Relaxed structures: amorphous Mg50Si36Sr14 oxide

A learned potential made each cell by melting and quenching, and set its density. DFT then relaxed only the atoms.

A cell of the glass (Mg17O46Si12Sr5), relaxed in r2SCAN:
80
Lattice="10.105 0 0 0 10.105 0 0 0 10.105" pbc="T T T"
Mg 5.092 2.298 0.171
O 2.554 4.235 0.195
O 6.698 1.066 0.323
O 1.825 6.9 0.334
O 9.428 4.44 0.43
Mg 9.485 9.282 0.704
Mg 6.7 5.154 0.944
O 4.685 5.59 1.146
Mg 6.424 8.361 1.429
Si 0.884 1.613 1.529
Si 3.538 4.501 1.512
O 9.482 0.943 1.582
O 4.226 3.074 1.832
Si 9.455 4.118 2.006
O 1.991 0.643 2.075
Mg 7.562 1.54 2.188
O 7.018 6.635 2.19
O 10.017 8.207 2.15
Mg 1.353 6.836 2.282
O 0.612 3.043 2.374
O 7.994 3.531 2.392
O 2.617 5.122 2.688
O 7.449 9.604 2.69
O 4.999 8.986 2.805
O 9.913 5.396 2.928
Mg 8.708 7.06 2.988
Mg 3.093 9.533 3.091
O 5.965 1.423 3.367
Mg 9.385 9.746 3.414
Sr 4.862 6.556 3.597
Si 6.101 9.925 3.638
Mg 4.536 2.667 3.76
O 2.372 7.709 3.753
Mg 1.434 4.167 4.038
O 3.613 0.57 4.578
O 8.536 1.211 4.623
O 5.211 4.36 4.597
O 8.901 8.234 4.552
O 0.963 1.015 4.709
O 2.819 2.957 5.043
Sr 7.601 4.102 4.964
O 6.232 9.496 5.179
Si 2.463 1.379 5.344
Si 2.312 7.187 5.325
O 10.063 3.347 5.434
Si 9.796 1.745 5.484
O 1.993 5.557 5.513
O 9.187 5.99 5.906
O 3.805 7.371 5.88
Si 9.454 7.568 5.893
Mg 3.895 4.538 6.03
O 0.993 7.984 5.998
Mg 7.801 9.986 6.271
Mg 0.47 4.859 6.721
O 2.376 0.857 6.854
Sr 4.419 9.579 6.914
O 9.576 1.073 6.959
O 8.735 8.4 7.08
O 7.551 3.929 7.393
Mg 0.933 9.792 7.45
O 4.965 4.86 7.655
O 6.74 0.276 7.917
O 1.358 3.815 8.187
O 2.542 8.17 8.209
Si 6.425 4.615 8.328
O 0.239 6.577 8.502
Mg 8.396 7.301 8.648
O 3.622 2.187 9.022
Sr 8.584 2.396 8.954
O 6.9 6.062 9.019
Sr 4.29 6.773 9.122
Si 1.304 7.729 9.12
Si 2.255 2.933 9.245
O 0.449 9.098 9.262
Si 6.626 9.854 9.429
O 6.36 3.693 9.704
Mg 0.894 5.185 9.709
O 5.338 8.922 9.754
O 7.825 8.808 9.928
O 1.095 2.041 10.049

A cell of the glass (Mg17O46Si12Sr5), relaxed in r2SCAN:
80
Lattice="10.105 0 0 0 10.105 0 0 0 10.105" pbc="T T T"
O 5.683 0.316 0.326
Si 1.8 1.548 0.473
O 7.308 7.262 0.504
Sr 3.075 8.216 0.618
Si 0.172 3.925 0.711
O 3.247 2.204 0.792
Mg 9.392 7.103 0.798
O 8.883 3.475 1.328
Mg 6.918 9.112 1.275
Mg 4.858 1.471 1.696
O 1.322 4.402 1.74
O 0.924 7.919 1.723
O 1.044 1.175 1.817
O 4.087 6.206 1.877
O 8.268 0.186 2.003
Sr 6.94 5.176 1.976
Mg 10.103 9.667 2.221
Mg 7.961 2.087 2.28
O 6.065 2.776 2.611
O 8.989 6.458 2.7
O 3.792 0.148 2.788
Mg 1.198 6.161 2.762
O 6.159 9.105 3.217
Sr 2.295 2.801 3.469
Si 4.085 6.204 3.501
Si 4.65 9.293 3.749
O 3.861 7.846 3.945
O 2.74 5.413 3.999
O 9.322 8.839 4.025
O 5.485 5.571 4.061
Mg 7.785 10.045 4.065
Si 9.196 7.201 4.151
O 8.23 1.985 4.302
O 0.708 1.427 4.649
Mg 6.041 3.473 4.579
O 0.637 6.861 4.607
O 10.007 4.013 4.805
Si 9.617 2.435 5.066
Sr 1.456 9.215 5.135
O 8.158 6.676 5.269
O 4.705 10.082 5.255
O 4.297 2.994 5.404
Mg 1.332 5.295 5.552
Mg 6.234 6.2 5.992
O 7.294 9.878 6.057
O 6.905 4.255 6.245
Mg 8.722 4.956 6.193
Si 5.777 9.435 6.392
O 5.371 7.923 6.465
O 2.23 3.935 6.611
Si 3.842 4.039 6.625
O 9.414 2.435 6.72
O 4.322 5.562 6.689
Mg 4.024 1.491 6.816
O 0.196 5.573 7.243
O 2.158 1.155 7.281
Mg 8.466 0.88 7.432
O 2.45 8.672 7.521
O 0.009 9.764 7.464
Mg 1.046 2.776 7.578
O 5.267 0.201 7.735
Mg 3.826 7.219 7.654
O 4.411 3.211 7.935
Mg 8.614 8.187 7.895
O 7.304 6.685 7.957
Si 1.551 9.919 8.003
Mg 6.389 3.716 8.093
O 7.035 1.939 8.573
Si 0.652 6.169 8.677
O 7.6 9.595 8.812
O 2.249 6.2 8.937
Si 6.377 0.525 8.985
O 10.022 7.554 9.06
Si 6.432 6.606 9.322
O 4.95 7.285 9.285
O 1.78 0.185 9.621
O 6.2 4.995 9.661
O 0.916 2.77 9.753
O 9.983 5.23 9.862
Sr 3.701 4.613 10.089

A cell of the glass (Mg17O46Si12Sr5), relaxed in r2SCAN:
80
Lattice="10.105 0 0 0 10.105 0 0 0 10.105" pbc="T T T"
Mg 0.666 3.781 0.118
O 2.496 4.095 0.752
O 7.696 7.857 0.78
Sr 8.936 0.779 1.04
Si 1.697 8.03 0.957
O 0.061 8.224 1.164
Mg 6.106 8.843 1.319
Mg 1.938 1.023 1.409
O 9.404 3.255 1.403
O 2.568 9.331 1.388
O 4.98 7.306 1.455
O 6.961 4.442 1.619
Sr 5.635 2.469 1.974
O 9.259 5.816 2.024
Si 8.48 4.399 2.138
O 2.131 6.947 2.068
Si 2.89 3.822 2.314
Mg 5.679 5.756 2.383
O 3.097 2.173 2.493
O 4.314 4.412 2.746
Mg 3.694 8.095 2.684
O 0.522 0.931 2.802
Mg 8.221 7.396 2.807
O 7.44 9.48 2.782
O 4.896 9.817 3.042
Mg 0.786 6.053 3.054
O 1.64 4.252 3.286
Mg 0.179 2.788 3.423
O 8.618 3.882 3.688
Mg 3.365 0.763 3.922
O 6.901 6.308 3.92
Si 6.341 10.045 3.874
O 6.432 1.535 4.105
O 9.756 7.463 4.217
Mg 0.281 9.718 4.24
O 3.971 7.252 4.519
O 2.228 9.196 4.538
Mg 7.568 4.694 5.05
Mg 5.801 7.316 5.174
O 6.352 9.174 5.229
O 9.134 0.529 5.434
O 0.525 2.737 5.365
Si 2.823 7.932 5.423
O 3.86 1.725 5.519
O 1.658 6.681 5.609
Sr 2.669 3.846 5.728
Si 0.054 7.11 5.758
Mg 5.849 2.231 5.863
Si 9.422 1.967 6.076
O 5.798 4.318 6.073
O 8.017 2.78 6.356
O 9.237 5.872 6.444
O 10.068 8.384 6.678
Mg 3.739 0.368 6.921
O 3.318 8.466 6.859
O 6.036 6.841 7.061
Sr 7.783 9.451 7.179
Si 5.887 5.266 7.402
O 5.606 1.015 7.515
O 9.876 1.742 7.694
O 2.066 0.442 7.942
O 2.166 3.101 8.061
O 7.377 4.896 8.104
Si 8.911 5.52 8.065
Mg 1.079 8.881 8.175
Si 1.296 1.774 8.379
Mg 8.226 2.942 8.361
O 4.66 5.023 8.412
O 9.71 4.286 8.67
O 9.163 6.807 8.961
Si 5.76 1.118 9.149
Sr 4.367 7.501 9.104
O 9.306 9.328 9.177
Mg 3.622 3.628 9.282
O 7.241 1.735 9.517
O 1.931 7.708 9.5
O 5.683 9.702 9.717
O 4.642 2.082 9.815
O 0.968 1.764 9.978
Si 9.038 8.003 10.063

A cell of the glass (Mg17O47Si13Sr4), relaxed in r2SCAN:
81
Lattice="10.1235 0 0 0 10.1235 0 0 0 10.1235" pbc="T T T"
O 6.645 2.652 0.051
O 9.082 6.099 0.202
Mg 6.85 6.423 0.286
Mg 8.589 2.564 0.466
Mg 3.691 5.799 0.539
Mg 5.368 1.303 0.734
O 3.635 2.252 0.658
Mg 0.734 7.158 0.706
Sr 1.303 0.785 0.772
O 5.375 7.665 1.024
O 2.611 7.063 1.636
O 9.134 1.174 1.746
Si 8.976 5.424 1.727
O 9.283 3.855 1.766
O 0.881 8.87 2.019
Si 3.322 2.976 2.072
O 3.366 4.611 2.116
O 7.454 5.818 2.081
O 6.511 0.397 2.168
O 0.04 6.275 2.486
Si 2.356 8.394 2.548
Mg 5.335 8.939 2.482
O 3.463 9.544 2.515
O 1.857 2.474 2.61
Si 8.059 0.522 2.759
Mg 1.951 5.707 3.099
O 4.374 2.392 3.212
Mg 9.758 2.737 3.416
Mg 9.959 8.026 3.591
O 8.547 9.352 3.581
O 7.938 1.665 3.957
Sr 6.204 5.501 4.018
O 2.027 7.716 4.016
O 5.747 7.963 4.072
Mg 5.977 1.871 4.169
Mg 2.73 1.794 4.344
O 8.739 4.281 4.493
O 1.231 4.963 4.743
O 0.72 1.626 4.789
O 9.311 6.838 5.143
Si 9.841 5.22 5.203
O 5.819 0.307 5.326
Si 5.924 8.816 5.416
Mg 8.379 0.376 5.505
O 6.113 3.386 5.504
Mg 2.848 8.215 5.705
O 2.532 0.075 5.814
O 3.577 2.685 5.998
Si 1.044 0.702 6.059
O 7.476 8.681 6.064
O 7.009 6.169 6.216
O 10.068 9.672 6.317
Mg 7.915 3.718 6.389
Si 8.213 7.217 6.375
Si 4.821 3.612 6.459
O 4.764 8.314 6.45
O 4.38 5.146 6.596
O 9.715 4.773 6.766
O 8.562 1.894 6.899
O 2.102 7.084 7.05
Sr 1.979 4.397 7.148
Sr 4.347 0.66 7.392
O 1.085 1.693 7.407
Mg 5.427 6.601 7.409
O 8.989 7.249 7.766
O 5.162 3.02 7.995
Si 9.666 1.846 8.098
Mg 9.839 8.948 8.176
O 7.351 4.424 8.294
Mg 9.152 5.234 8.574
Si 2.246 7.244 8.62
O 6.362 7.625 8.839
O 3.828 7.543 9.025
O 9.515 0.555 9.063
O 9.725 3.159 9.051
Si 6.128 3.791 9.132
O 1.265 8.376 9.273
O 1.95 5.836 9.397
O 4.977 9.91 9.627
Si 5.161 8.317 9.668
O 5.367 5.046 9.836

A cell of the glass (Mg17O46Si12Sr5), relaxed in r2SCAN:
80
Lattice="10.105 0 0 0 10.105 0 0 0 10.105" pbc="T T T"
O 1.797 4.156 0.013
Si 2.608 2.725 0.202
Si 5.399 9.327 0.179
O 6.682 4.435 0.353
O 6.398 8.007 0.503
O 3.98 5.823 1.061
Mg 5.919 6.058 1.193
Mg 0.329 4.895 1.343
O 9.458 8.275 1.395
O 7.896 1.183 1.508
O 1.775 9.474 1.478
Sr 5.544 2.3 1.583
O 9.859 2.943 1.6
O 1.576 6.858 1.618
Mg 1.11 1.257 1.731
O 5.019 9.901 1.665
O 2.797 2.363 1.768
Si 0.802 8.283 2.077
Si 3.01 6.28 2.273
Si 8.807 2.089 2.548
Sr 7.459 9.083 2.755
Mg 3.466 9.442 2.757
O 9.646 5.477 3.041
O 6.829 5.718 3.004
O 2.484 5.014 3.131
O 3.756 7.43 3.152
O 9.871 1.051 3.28
Mg 2.965 3.096 3.543
O 7.793 2.767 3.607
O 0.867 8.509 3.678
Si 8.269 5.851 3.794
O 2.89 0.704 4.03
O 4.839 2.913 4.006
Mg 6.321 4.111 4.364
Mg 0.948 5.023 4.354
O 8.357 7.361 4.429
Mg 1.088 0.27 4.512
O 5.872 8.9 4.711
Mg 4.76 7.208 4.862
O 1.582 3.289 4.996
O 8.181 4.938 5.164
Mg 4.197 1.458 5.262
Mg 0.013 7.827 5.269
O 1.041 6.305 5.802
O 5.771 5.649 5.857
Sr 8.514 2.728 6.22
Si 6.262 9.445 6.194
O 0.319 9.761 6.206
O 7.808 0.033 6.276
Mg 7.588 6.652 6.282
O 3.468 7.261 6.305
O 5.25 0.507 6.609
Si 1.974 3.229 6.592
O 3.104 2.103 6.839
Si 2.261 6.314 6.864
O 2.638 4.699 7.047
O 9.019 7.83 7.046
O 5.869 3.314 7.125
Si 9.093 9.457 7.079
O 6.305 8.13 7.158
Si 5.783 4.898 7.333
O 0.56 3.043 7.354
Mg 4.577 7.592 7.941
Mg 4.837 1.858 8.026
O 7.362 5.258 7.988
O 4.836 5.679 8.378
O 2.077 6.853 8.391
O 9.161 9.92 8.628
O 8.289 2.833 8.912
Sr 1.821 9.425 8.997
Mg 0.192 3.174 9.246
Si 7.837 4.348 9.362
Mg 3.155 5.381 9.361
Sr 8.513 7.469 9.438
O 4.145 8.848 9.366
O 6.102 0.491 9.492
O 4.035 2.74 9.598
Mg 7.954 1.023 9.655
O 1.47 1.638 9.818
O 9.236 5.065 9.815

A cell of the glass (Mg17O46Si12Sr5), relaxed in r2SCAN:
80
Lattice="10.105 0 0 0 10.105 0 0 0 10.105" pbc="T T T"
O 9.591 9.694 0.025
Si 5.382 5.262 0.238
Mg 0.407 2.741 0.636
Mg 7.552 7.071 0.627
Mg 3.822 7.718 0.643
Mg 1.935 5.601 0.684
O 3.901 5.017 0.879
Mg 4.072 0.282 1.327
O 6.546 5.493 1.324
O 2.229 9.706 1.639
Mg 9.152 9.75 1.943
O 5.038 8.679 1.958
O 1.56 4.133 2.119
O 2.544 7.163 2.206
O 7.697 8.231 2.227
O 9.818 1.514 2.302
O 4.117 1.878 2.348
Mg 3.602 3.777 2.389
O 9.263 5.27 2.503
Si 1.869 8.562 2.74
Mg 7.31 4.647 2.946
O 0.25 8.514 2.871
Si 6.305 8.731 2.968
Mg 5.892 1.968 3.236
Si 0.486 4.682 3.232
O 7.712 2.746 3.362
O 6.504 0.112 3.528
O 5.366 4.129 3.476
Mg 9.369 6.986 3.524
Si 9.175 2.134 3.673
O 0.098 3.365 4.177
O 0.939 5.877 4.243
O 2.419 8.964 4.236
O 6.029 7.684 4.305
Sr 2.682 1.433 4.446
O 3.132 3.952 4.641
Sr 3.549 6.701 4.573
O 7.622 5.527 4.719
O 9.189 1.107 4.931
Si 4.727 3.704 4.933
O 5.005 2.105 5.074
O 8.54 7.941 5.08
Si 7.248 7.003 5.249
Sr 0.33 9.183 5.806
Sr 6.666 0.544 6.007
O 5.277 4.618 6.144
Sr 1.157 4.654 6.415
Mg 7.306 4.473 6.502
Mg 9.246 1.844 6.849
O 1.077 2.05 6.849
O 6.954 6.809 6.841
O 7.47 2.6 7.045
O 3.058 6.375 7.167
O 5.011 9.172 7.236
O 0.536 7.176 7.375
O 8.87 0.022 7.573
O 3.428 1.145 7.554
O 9.042 4.822 7.581
O 2.326 8.949 7.654
Mg 4.277 4.806 7.815
O 2.833 3.614 7.949
Mg 8.77 6.925 7.935
Si 2.2 2.162 8.044
Si 2.022 7.325 7.99
Si 3.75 9.746 8.029
Mg 5.97 7.818 8.184
Mg 7.081 2.649 8.994
O 7.64 8.323 9.052
Si 8.314 9.841 9.093
O 5.714 4.186 9.161
Si 9.356 4.667 9.219
O 1.606 1.627 9.475
O 7.195 0.788 9.556
O 0.815 4.509 9.598
O 5.21 6.738 9.589
O 2.164 7.247 9.602
O 3.833 9.57 9.637
O 8.819 6.096 9.724
O 8.739 3.293 9.827
Mg 1.459 9.786 9.927
